Relaxed structures from a DFT study of these cases:
- a single Mo adatom on Si(100)-(2×1), with one H on each dimer atom
- a 2-atom Mo cluster on Si(100)-(2×1), with one H on each dimer atom
- a 3-atom Mo cluster on Si(100)-(2×1), with one H on each dimer atom

They can include metastable forms and reference structures, such as a clean host or a free molecule. Learned potentials proposed many of the starting structures, and made any amorphous part.

A slab (H24Mo3Si56), relaxed in r2SCAN+rVV10 with the first 32 atoms held:
83
Lattice="10.8715 0 0 0 10.8715 0 0 0 28.8" pbc="T T F"
H 0.804 0.807 2.006
H 6.238 0.805 2
H 1.911 1.913 2.006
H 7.349 1.916 2
H 3.522 3.525 2.006
H 8.956 3.523 2
H 4.629 4.631 2.006
H 10.066 4.633 2
H 0.802 6.241 2
H 6.24 6.243 2.006
H 7.347 7.349 2.006
H 1.913 7.351 2
H 3.52 8.959 2
H 8.958 8.961 2.006
H 4.631 10.069 2
H 10.064 10.067 2.006
Si -0.001 0.001 2.928
Si 5.434 0.001 2.928
Si 2.716 2.719 2.928
Si 8.152 2.719 2.928
Si -0.001 5.437 2.928
Si 5.434 5.437 2.928
Si 2.716 8.155 2.928
Si 8.152 8.155 2.928
Si 4.076 1.36 4.287
Si 9.511 1.36 4.287
Si 1.358 4.078 4.287
Si 6.793 4.078 4.287
Si 4.076 6.796 4.287
Si 9.511 6.796 4.287
Si 1.358 9.514 4.287
Si 6.793 9.514 4.287
Si 2.721 0.009 5.632
Si 8.126 0.026 5.645
Si 5.466 2.683 5.638
Si 2.705 5.432 5.646
Si 8.17 5.427 5.647
Si 0.011 8.137 5.641
Si 10.843 2.757 5.654
Si 5.42 8.17 5.656
Si 1.347 1.372 6.926
Si 4.073 4.029 6.914
Si 6.798 6.787 6.948
Si 9.486 9.499 6.909
Si 1.344 6.771 7.05
Si 4.115 9.602 7.043
Si 6.819 1.387 7.092
Si 9.502 4.097 7.093
Si 10.828 0.011 8.199
Si 5.493 5.315 8.215
Si 2.721 2.696 8.266
Si 2.811 8.134 8.288
Si 8.168 8.149 8.268
Si 5.468 0.033 8.495
Si 8.167 2.742 8.523
Si 10.844 5.457 8.535
Si 4.249 6.743 9.511
Si 9.6 1.287 9.729
Si 1.466 4.032 9.745
Si 6.88 9.456 9.721
Si 1.1 9.571 9.712
Si 4.023 1.418 9.772
Si 6.737 4.144 9.791
Si 9.466 6.94 9.821
Mo 1.697 7.199 10.215
Si 2.191 0.453 10.887
Si 0.528 2.206 10.962
Si 4.915 3.219 10.992
Si 3.259 5.003 10.952
Si 7.605 6.001 10.981
Si 5.89 7.758 10.983
Si 8.65 10.391 10.962
Si 10.325 8.696 11.206
Mo 3.671 7.201 11.997
Mo 1.89 8.732 12.134
H 2.492 10.759 12.309
H 8.207 10.842 12.314
H 0.158 2.543 12.366
H 5.273 2.862 12.395
H 7.95 5.618 12.381
H 1.084 7.666 13.182
H 3.377 6.079 13.265
H 3.365 8.544 13.265

A slab (H24Mo3Si56), relaxed in r2SCAN+rVV10 with the first 32 atoms held:
83
Lattice="10.8715 0 0 0 10.8715 0 0 0 28.8" pbc="T T F"
H 0.804 0.807 2.006
H 6.238 0.805 2
H 1.911 1.913 2.006
H 7.349 1.916 2
H 3.522 3.525 2.006
H 8.956 3.523 2
H 4.629 4.631 2.006
H 10.066 4.633 2
H 0.802 6.241 2
H 6.24 6.243 2.006
H 7.347 7.349 2.006
H 1.913 7.351 2
H 3.52 8.959 2
H 8.958 8.961 2.006
H 4.631 10.069 2
H 10.064 10.067 2.006
Si -0.001 0.001 2.928
Si 5.434 0.001 2.928
Si 2.716 2.719 2.928
Si 8.152 2.719 2.928
Si -0.001 5.437 2.928
Si 5.434 5.437 2.928
Si 2.716 8.155 2.928
Si 8.152 8.155 2.928
Si 4.076 1.36 4.287
Si 9.511 1.36 4.287
Si 1.358 4.078 4.287
Si 6.793 4.078 4.287
Si 4.076 6.796 4.287
Si 9.511 6.796 4.287
Si 1.358 9.514 4.287
Si 6.793 9.514 4.287
Si 8.159 0.015 5.636
Si 5.447 2.728 5.635
Si 10.838 2.744 5.644
Si 5.419 8.153 5.633
Si 2.716 10.855 5.639
Si 8.177 5.404 5.651
Si 2.699 5.462 5.655
Si 0.021 8.137 5.656
Si 1.312 1.339 6.926
Si 6.775 6.763 6.929
Si 6.876 1.449 7.006
Si 4.059 4.075 6.954
Si 4.053 9.48 7.03
Si 9.516 9.508 6.956
Si 9.525 4.084 7.105
Si 1.357 6.795 7.099
Si 5.481 0.049 8.217
Si 2.66 2.701 8.226
Si 8.145 8.111 8.229
Si 10.856 -0.001 8.301
Si 5.424 5.427 8.285
Si 8.179 2.731 8.527
Si 0.014 5.436 8.508
Si 2.712 8.162 8.521
Si 4.048 1.419 9.567
Si 6.869 9.533 9.567
Si 1.432 3.975 9.75
Si 9.453 6.886 9.733
Si 9.53 1.231 9.807
Si 6.688 4.114 9.767
Si 4.133 6.698 9.808
Si 1.308 9.64 9.813
Mo 4.38 9.848 10.429
Si 7.657 5.947 10.925
Si 5.975 7.669 10.94
Si 0.495 2.186 10.967
Si 4.976 3.109 11.041
Si 3.248 4.83 10.988
Si 10.31 8.704 10.975
Si 8.541 10.386 11.114
Si 2.206 0.478 11.235
H 3.444 8.827 11.445
Mo 4.554 0.824 12.066
Mo 6.216 10.001 12.112
H 0.143 2.609 12.355
H 2.831 5.208 12.37
H 7.98 5.662 12.355
H 10.685 8.263 12.351
H 5.891 8.142 12.525
H 6.401 0.908 12.552
H 4.875 10.379 13.416

A slab (H24Mo3Si56), relaxed in r2SCAN+rVV10 with the first 32 atoms held:
83
Lattice="10.8715 0 0 0 10.8715 0 0 0 28.8" pbc="T T F"
H 0.804 0.807 2.006
H 6.238 0.805 2
H 1.911 1.913 2.006
H 7.349 1.916 2
H 3.522 3.525 2.006
H 8.956 3.523 2
H 4.629 4.631 2.006
H 10.066 4.633 2
H 0.802 6.241 2
H 6.24 6.243 2.006
H 7.347 7.349 2.006
H 1.913 7.351 2
H 3.52 8.959 2
H 8.958 8.961 2.006
H 4.631 10.069 2
H 10.064 10.067 2.006
Si -0.001 0.001 2.928
Si 5.434 0.001 2.928
Si 2.716 2.719 2.928
Si 8.152 2.719 2.928
Si -0.001 5.437 2.928
Si 5.434 5.437 2.928
Si 2.716 8.155 2.928
Si 8.152 8.155 2.928
Si 4.076 1.36 4.287
Si 9.511 1.36 4.287
Si 1.358 4.078 4.287
Si 6.793 4.078 4.287
Si 4.076 6.796 4.287
Si 9.511 6.796 4.287
Si 1.358 9.514 4.287
Si 6.793 9.514 4.287
Si 8.168 0 5.632
Si 5.441 2.725 5.642
Si 10.83 2.747 5.632
Si 8.177 5.404 5.645
Si 2.707 5.458 5.646
Si 5.419 8.162 5.648
Si 0.03 8.133 5.651
Si 2.712 10.859 5.652
Si 1.293 1.35 6.915
Si 6.773 6.752 6.921
Si 6.894 1.438 6.994
Si 4.045 4.072 6.959
Si 9.516 9.486 6.951
Si 9.534 4.091 7.093
Si 1.371 6.791 7.086
Si 4.07 9.511 7.058
Si 5.479 0.134 8.239
Si 2.593 2.743 8.223
Si 8.174 8.059 8.223
Si 5.421 5.426 8.284
Si 10.848 10.867 8.285
Si 8.174 2.741 8.5
Si 0.027 5.433 8.504
Si 2.725 8.145 8.52
Si 3.976 1.48 9.525
Si 6.835 9.377 9.557
Si 9.459 6.833 9.734
Si 9.547 1.286 9.788
Si 1.402 3.987 9.781
Si 6.695 4.105 9.753
Si 4.145 6.701 9.814
Si 1.327 9.63 9.766
Mo 4.421 9.884 10.084
Si 6.032 7.606 10.918
Si 10.368 8.652 10.926
Si 8.596 10.3 10.879
Si 0.472 2.191 10.999
Si 4.969 3.12 10.995
Si 3.244 4.843 10.986
Si 7.684 5.877 10.955
Si 2.202 0.507 11.134
Mo 4.485 0.832 11.931
Mo 6.136 9.979 12.003
H 10.669 8.31 12.348
H 0.088 2.606 12.381
H 2.851 5.213 12.378
H 8.056 5.537 12.36
H 5.783 8.15 12.449
H 8.113 10.309 12.377
H 6.319 0.866 12.46
H 4.679 10.216 13.125

A slab (H24Mo3Si56), relaxed in PBEsol with the first 32 atoms held:
83
Lattice="10.8715 0 0 0 10.8715 0 0 0 28.8" pbc="T T F"
H 0.804 0.807 2.006
H 6.238 0.805 2
H 1.911 1.913 2.006
H 7.349 1.916 2
H 3.522 3.525 2.006
H 8.956 3.523 2
H 4.629 4.631 2.006
H 10.066 4.633 2
H 0.802 6.241 2
H 6.24 6.243 2.006
H 7.347 7.349 2.006
H 1.913 7.351 2
H 3.52 8.959 2
H 8.958 8.961 2.006
H 4.631 10.069 2
H 10.064 10.067 2.006
Si -0.001 0.001 2.928
Si 5.434 0.001 2.928
Si 2.716 2.719 2.928
Si 8.152 2.719 2.928
Si -0.001 5.437 2.928
Si 5.434 5.437 2.928
Si 2.716 8.155 2.928
Si 8.152 8.155 2.928
Si 4.076 1.36 4.287
Si 9.511 1.36 4.287
Si 1.358 4.078 4.287
Si 6.793 4.078 4.287
Si 4.076 6.796 4.287
Si 9.511 6.796 4.287
Si 1.358 9.514 4.287
Si 6.793 9.514 4.287
Si 8.171 0.008 5.625
Si 5.44 2.739 5.621
Si 10.838 2.744 5.641
Si 8.177 5.404 5.649
Si 2.699 5.457 5.65
Si 5.418 8.153 5.638
Si 2.716 10.853 5.645
Si 0.016 8.138 5.652
Si 1.304 1.334 6.925
Si 6.909 1.481 6.95
Si 6.769 6.754 6.928
Si 4.051 4.069 6.954
Si 4.054 9.48 7.045
Si 9.511 9.5 6.96
Si 9.53 4.089 7.097
Si 1.346 6.784 7.082
Si 5.515 0.095 8.139
Si 2.656 2.691 8.227
Si 8.132 8.106 8.232
Si 5.406 5.428 8.281
Si 10.857 10.859 8.304
Si 8.184 2.735 8.509
Si 0.013 5.433 8.507
Si 2.692 8.142 8.501
Si 4.053 1.357 9.52
Si 6.835 9.572 9.509
Si 1.422 3.959 9.746
Si 6.673 4.099 9.744
Si 9.44 6.878 9.728
Si 9.514 1.221 9.792
Si 4.1 6.697 9.796
Si 1.314 9.609 9.804
Mo 4.307 9.749 10.224
Si 0.509 2.135 10.928
Si 7.606 5.96 10.878
Si 5.939 7.697 10.885
Si 4.97 3.071 11.009
Si 3.252 4.803 10.965
Si 10.288 8.707 10.952
Si 8.507 10.377 11.081
Si 2.229 0.431 11.219
H 3.473 8.825 11.41
Mo 4.53 0.796 11.969
Mo 6.188 9.949 12.012
H 6.422 0.879 12.232
H 0.186 2.532 12.346
H 7.89 5.71 12.337
H 2.856 5.164 12.371
H 10.644 8.282 12.352
H 5.83 8.148 12.499
H 4.878 10.36 13.306

A slab (H24Mo3Si56), relaxed in rev-vdW-DF2 with the first 32 atoms held:
83
Lattice="10.8715 0 0 0 10.8715 0 0 0 28.8" pbc="T T F"
H 0.804 0.807 2.006
H 6.238 0.805 2
H 1.911 1.913 2.006
H 7.349 1.916 2
H 3.522 3.525 2.006
H 8.956 3.523 2
H 4.629 4.631 2.006
H 10.066 4.633 2
H 0.802 6.241 2
H 6.24 6.243 2.006
H 7.347 7.349 2.006
H 1.913 7.351 2
H 3.52 8.959 2
H 8.958 8.961 2.006
H 4.631 10.069 2
H 10.064 10.067 2.006
Si -0.001 0.001 2.928
Si 5.434 0.001 2.928
Si 2.716 2.719 2.928
Si 8.152 2.719 2.928
Si -0.001 5.437 2.928
Si 5.434 5.437 2.928
Si 2.716 8.155 2.928
Si 8.152 8.155 2.928
Si 4.076 1.36 4.287
Si 9.511 1.36 4.287
Si 1.358 4.078 4.287
Si 6.793 4.078 4.287
Si 4.076 6.796 4.287
Si 9.511 6.796 4.287
Si 1.358 9.514 4.287
Si 6.793 9.514 4.287
Si 8.162 0.012 5.646
Si 5.444 2.73 5.643
Si 5.42 8.153 5.643
Si 2.716 10.856 5.649
Si 10.838 2.743 5.654
Si 8.176 5.405 5.661
Si 2.699 5.461 5.666
Si 0.02 8.138 5.667
Si 1.31 1.337 6.947
Si 6.88 1.452 7.015
Si 4.056 4.073 6.977
Si 6.772 6.761 6.95
Si 4.058 9.485 7.048
Si 9.515 9.505 6.981
Si 9.525 4.084 7.121
Si 1.359 6.798 7.116
Si 5.486 0.058 8.244
Si 2.657 2.698 8.26
Si 5.419 5.427 8.315
Si 8.142 8.107 8.263
Si 10.857 10.868 8.334
Si 8.178 2.728 8.55
Si 0.015 5.436 8.529
Si 2.718 8.17 8.544
Si 4.047 1.41 9.606
Si 6.867 9.54 9.603
Si 9.521 1.225 9.842
Si 1.425 3.976 9.787
Si 6.68 4.104 9.8
Si 4.126 6.702 9.843
Si 9.454 6.88 9.77
Si 1.316 9.639 9.854
Mo 4.356 9.828 10.458
Si 0.484 2.187 11.007
Si 3.239 4.836 11.033
Si 7.658 5.932 10.964
Si 5.971 7.661 10.988
Si 10.318 8.693 11.018
Si 4.974 3.11 11.107
Si 8.543 10.384 11.178
Si 2.184 0.458 11.326
H 3.417 8.808 11.494
Mo 4.543 0.819 12.112
Mo 6.21 9.988 12.157
H 0.123 2.621 12.403
H 2.815 5.223 12.423
H 7.981 5.646 12.405
H 10.698 8.244 12.403
H 6.413 0.906 12.557
H 5.889 8.12 12.585
H 4.881 10.365 13.47
